Relaxed structures from a DFT study of the reaction Hf-O-H* + ZrCl4 → Hf-O-ZrCl3* + HCl (next cycle's ligand exchange; following O-H* + HfCl4 → O-HfCl3* + HCl and then O-HfCl3* + H2O → O-HfCl2(OH)* + HCl and then O-HfCl2(OH)* + H2O → O-HfCl(OH)2* + HCl and then O-HfCl(OH)2* + H2O → O-Hf(OH)3* + HCl; the grafted Hf is bonded to one O and one OH of the surface) on α-cristobalite SiO2(101) with 4.9 single silanols per nm²

They can include metastable forms and reference structures, such as a clean host or a free molecule. Learned potentials proposed many of the starting structures, and made any amorphous part.

A slab (Cl3H17HfO67Si32Zr), relaxed in r2SCAN+rVV10 with the first 40 atoms held:
121
Lattice="12.8567 0 0 -2.0524 12.6918 0 0 0 27.5" pbc="T T F"
H 7.08 2.814 6
H 3.353 5.987 6
H -0.375 9.16 6
H 8.755 12.333 6
H 1.73 0.184 6.474
H 10.859 3.357 6.474
H 7.132 6.53 6.474
H 3.405 9.703 6.474
O 5.86 1.102 7.332
O 2.133 4.275 7.332
O 11.262 7.448 7.332
O 7.535 10.621 7.332
Si 6.589 2.542 7.355
Si 2.862 5.715 7.355
Si -0.866 8.888 7.355
Si 8.264 12.061 7.355
Si 2.254 0.294 7.843
O 9.266 0.518 7.774
Si 11.383 3.467 7.843
O 5.539 3.691 7.774
Si 7.656 6.64 7.843
O 1.812 6.864 7.774
Si 3.929 9.813 7.843
O 10.942 10.037 7.774
O 0 2.816 7.898
O 9.129 5.989 7.898
O 5.402 9.162 7.898
O 1.675 12.335 7.898
Si 5.232 0.017 8.345
O 2.383 1.84 8.29
Si 1.505 3.19 8.345
O 11.512 5.013 8.29
Si 10.634 6.363 8.345
O 7.785 8.186 8.29
Si 6.907 9.536 8.345
O 4.058 11.358 8.29
O 7.806 2.577 8.414
O 4.078 5.75 8.414
O 0.351 8.923 8.414
O 9.48 12.096 8.414
Si 1.646 8.063 8.847
Si 10.78 11.238 8.848
Si 9.107 1.719 8.854
O 10.408 2.674 8.865
Si 5.378 4.895 8.857
O 6.681 5.848 8.863
O 2.952 9.017 8.866
O -0.774 12.193 8.864
O 5.25 0.658 9.831
O 1.531 3.823 9.827
O 10.645 7.007 9.823
O 6.955 10.162 9.831
O 1.408 7.469 10.327
O 10.58 10.65 10.335
O 8.928 1.142 10.357
O 5.191 4.346 10.366
O 0.084 2.15 11.24
O 5.53 8.464 11.235
O 1.762 11.652 11.205
Si 4.573 0.389 11.268
Si 0.869 3.567 11.273
O 9.247 5.318 11.258
Si 10.008 6.75 11.28
Si 6.322 9.871 11.28
O -0.148 4.768 11.621
O 8.978 7.939 11.644
O 5.279 11.072 11.615
O 3.575 1.583 11.666
Si 1.937 7.642 11.844
Si 9.427 1.343 11.887
Si 5.677 4.53 11.903
Si 11.088 10.852 11.858
O 3.412 7.007 11.979
O 10.891 0.724 12.137
O 7.154 3.918 12.112
O -0.303 10.206 12.057
O 2.078 9.209 12.225
O -1.622 12.417 12.224
O 9.515 2.898 12.289
O 5.774 6.081 12.35
Si 4.92 7.452 12.349
Si 1.238 10.585 12.315
O 5.756 0.368 12.391
Si 12.446 1.095 12.373
O 2.029 3.567 12.399
Si 8.697 4.29 12.388
O 11.189 6.78 12.38
O 7.457 9.902 12.423
Si 5.055 12.243 12.685
O 8.367 0.533 12.828
Si 3.358 2.737 12.797
O 4.646 3.711 12.84
Si -0.37 5.901 12.764
O 0.928 6.864 12.832
Si 8.805 9.068 12.802
O 10.04 10.108 12.826
O 5.041 8.281 13.74
O -0.183 1.74 13.848
O 1.527 11.257 13.757
O 8.869 4.963 13.857
O 4.698 11.49 14.144
H 0.723 1.72 14.186
O 3.025 2.096 14.243
H 9.772 5.031 14.198
O -0.758 5.206 14.179
O 8.695 8.415 14.271
H 5.075 10.599 14.27
H 8.366 7.515 14.35
H -0.262 4.435 14.468
H 4.628 7.912 14.538
H 3.731 1.679 14.774
Hf 2.719 11.468 15.26
O 4.935 0.678 15.72
O 3.571 9.802 15.855
Cl 3.347 6.652 16.014
Cl 0.11 8.119 16.036
H 5.401 1.26 16.322
O 1.435 10.765 16.696
H 0.481 10.874 16.741
Zr 2.298 8.682 16.816
Cl 2.616 8.667 19.147

A slab (Cl3H17HfO67Si32Zr), relaxed in r2SCAN+rVV10 with the first 40 atoms held:
121
Lattice="12.8567 0 0 -2.0524 12.6918 0 0 0 27.5" pbc="T T F"
H 7.08 2.814 6
H 3.353 5.987 6
H -0.375 9.16 6
H 8.755 12.333 6
H 1.73 0.184 6.474
H 10.859 3.357 6.474
H 7.132 6.53 6.474
H 3.405 9.703 6.474
O 5.86 1.102 7.332
O 2.133 4.275 7.332
O 11.262 7.448 7.332
O 7.535 10.621 7.332
Si 6.589 2.542 7.355
Si 2.862 5.715 7.355
Si -0.866 8.888 7.355
Si 8.264 12.061 7.355
Si 2.254 0.294 7.843
O 9.266 0.518 7.774
Si 11.383 3.467 7.843
O 5.539 3.691 7.774
Si 7.656 6.64 7.843
O 1.812 6.864 7.774
Si 3.929 9.813 7.843
O 10.942 10.037 7.774
O 0 2.816 7.898
O 9.129 5.989 7.898
O 5.402 9.162 7.898
O 1.675 12.335 7.898
Si 5.232 0.017 8.345
O 2.383 1.84 8.29
Si 1.505 3.19 8.345
O 11.512 5.013 8.29
Si 10.634 6.363 8.345
O 7.785 8.186 8.29
Si 6.907 9.536 8.345
O 4.058 11.358 8.29
O 7.806 2.577 8.414
O 4.078 5.75 8.414
O 0.351 8.923 8.414
O 9.48 12.096 8.414
Si 1.647 8.064 8.841
Si 10.779 11.237 8.848
Si 9.105 1.718 8.854
O 10.408 2.671 8.867
Si 5.378 4.894 8.856
O 6.682 5.847 8.864
O 2.952 9.018 8.866
O -0.775 12.192 8.863
O 5.267 0.666 9.827
O 1.503 3.811 9.839
O 10.653 7.001 9.825
O 6.973 10.169 9.827
O 1.421 7.461 10.317
O 10.579 10.639 10.331
O 8.903 1.134 10.351
O 5.191 4.348 10.365
O 5.587 8.435 11.214
O 1.764 11.665 11.172
Si 4.592 0.39 11.262
O 0.112 2.14 11.31
Si 0.89 3.559 11.314
O 9.311 5.279 11.271
Si 10.048 6.723 11.293
Si 6.357 9.853 11.276
O 5.292 11.031 11.621
O 3.607 1.584 11.677
O -0.12 4.755 11.707
O 8.996 7.892 11.668
Si 1.983 7.661 11.817
Si -1.75 10.831 11.849
Si 9.433 1.3 11.874
Si 5.707 4.516 11.894
O 3.451 7.011 11.948
O -0.278 10.183 12.02
O 10.894 0.655 12.061
O 7.187 3.9 12.063
O 2.137 9.233 12.171
O -1.609 12.391 12.225
O 9.535 2.849 12.299
Si 4.96 7.438 12.328
Si 1.258 10.584 12.272
O 5.77 0.335 12.39
Si 12.429 1.053 12.389
O 2.081 3.568 12.405
Si 8.728 4.247 12.38
O 5.808 6.065 12.353
O 11.236 6.771 12.381
O 7.495 9.885 12.415
Si 5.065 12.205 12.686
O 8.381 0.488 12.828
Si 3.4 2.734 12.814
O 4.697 3.699 12.849
Si -0.303 5.932 12.807
O 0.973 6.928 12.832
Si 8.834 9.042 12.806
O 10.083 10.065 12.827
O 5.075 8.282 13.715
O 1.539 11.238 13.725
O 12.512 1.626 13.896
O 8.862 4.91 13.859
O 4.697 11.436 14.14
H 0.505 1.924 14.238
H 9.745 4.927 14.249
H 5.08 10.543 14.24
O 3.083 2.1 14.263
O -0.538 5.266 14.263
O 8.716 8.409 14.285
H 8.328 7.534 14.371
H 4.635 7.928 14.503
H 3.773 1.66 14.787
H -0.287 5.811 15.021
Hf 2.718 11.377 15.242
O 4.913 0.555 15.797
Cl 3.24 6.548 15.844
O 3.555 9.694 15.827
Cl 0.01 7.914 16.183
H 5.349 1.116 16.439
O 1.369 10.586 16.591
H 0.413 10.697 16.605
Zr 2.279 8.561 16.762
Cl 2.725 8.521 19.065

A slab (Cl3H17HfO67Si32Zr), relaxed in r2SCAN+rVV10 with the first 40 atoms held:
121
Lattice="12.8567 0 0 -2.0524 12.6918 0 0 0 27.5" pbc="T T F"
H 7.08 2.814 6
H 3.353 5.987 6
H -0.375 9.16 6
H 8.755 12.333 6
H 1.73 0.184 6.474
H 10.859 3.357 6.474
H 7.132 6.53 6.474
H 3.405 9.703 6.474
O 5.86 1.102 7.332
O 2.133 4.275 7.332
O 11.262 7.448 7.332
O 7.535 10.621 7.332
Si 6.589 2.542 7.355
Si 2.862 5.715 7.355
Si -0.866 8.888 7.355
Si 8.264 12.061 7.355
Si 2.254 0.294 7.843
O 9.266 0.518 7.774
Si 11.383 3.467 7.843
O 5.539 3.691 7.774
Si 7.656 6.64 7.843
O 1.812 6.864 7.774
Si 3.929 9.813 7.843
O 10.942 10.037 7.774
O 0 2.816 7.898
O 9.129 5.989 7.898
O 5.402 9.162 7.898
O 1.675 12.335 7.898
Si 5.232 0.017 8.345
O 2.383 1.84 8.29
Si 1.505 3.19 8.345
O 11.512 5.013 8.29
Si 10.634 6.363 8.345
O 7.785 8.186 8.29
Si 6.907 9.536 8.345
O 4.058 11.358 8.29
O 7.806 2.577 8.414
O 4.078 5.75 8.414
O 0.351 8.923 8.414
O 9.48 12.096 8.414
Si 5.379 4.894 8.85
Si 1.65 8.062 8.849
Si 9.107 1.72 8.85
O 10.409 2.674 8.865
O 6.68 5.848 8.863
O 2.95 9.022 8.864
Si 10.78 11.237 8.851
O -0.776 12.197 8.864
O 5.231 0.665 9.829
O 1.525 3.833 9.823
O 10.641 7.015 9.821
O 6.93 10.167 9.829
O 8.931 1.135 10.348
O 5.195 4.313 10.344
O 1.46 7.444 10.328
O 10.594 10.66 10.346
Si 4.588 0.417 11.286
O 0.107 2.188 11.291
Si 0.878 3.611 11.276
O 9.265 5.354 11.294
Si 10.013 6.789 11.29
O 5.482 8.527 11.29
Si 6.295 9.921 11.288
O 1.759 11.695 11.266
O -0.137 4.809 11.625
O 8.987 7.984 11.645
O 5.287 11.148 11.623
O 3.577 1.617 11.682
Si 1.982 7.656 11.847
Si 9.453 1.357 11.865
Si 5.738 4.536 11.856
Si -1.745 10.849 11.869
O 7.195 3.882 12.05
O 10.912 0.704 12.097
O 3.447 7.02 12.068
O -0.279 10.209 12.067
O 9.586 2.916 12.234
O 5.858 6.097 12.225
O 2.121 9.23 12.172
O -1.61 12.418 12.249
O 5.78 0.441 12.386
Si 12.456 1.094 12.367
O 2.067 3.645 12.376
Si 8.724 4.28 12.385
O 11.206 6.831 12.379
Si 4.976 7.441 12.396
O 7.458 9.959 12.407
Si 1.264 10.588 12.352
Si 3.403 2.824 12.743
Si 5.069 12.314 12.711
O 8.399 0.588 12.835
O 4.696 3.758 12.823
Si -0.356 5.95 12.763
O 0.943 6.912 12.837
Si 8.791 9.114 12.801
O 10.064 10.109 12.843
O -0.105 1.799 13.812
O 1.552 11.164 13.822
O 8.823 4.881 13.88
O 5.255 8.008 13.875
H 9.693 5.089 14.239
O -0.713 5.263 14.19
O 4.737 11.605 14.175
O 3.132 2.212 14.26
O 8.637 8.483 14.276
H 2.207 1.933 14.384
H -0.258 4.453 14.436
H 4.66 8.565 14.426
H 7.838 7.978 14.46
H 5.317 10.888 14.469
H -0.161 1.286 14.625
Hf 2.725 11.25 15.378
O 3.928 9.629 15.582
O 5.04 0.488 15.751
Cl 4.978 4.05 16.11
H 3.777 9.038 16.326
Zr 4.014 1.913 16.456
Cl 1.635 1.329 16.618
O 1.578 10.839 16.835
H 0.985 11.055 17.552
Cl 4.416 1.632 18.766
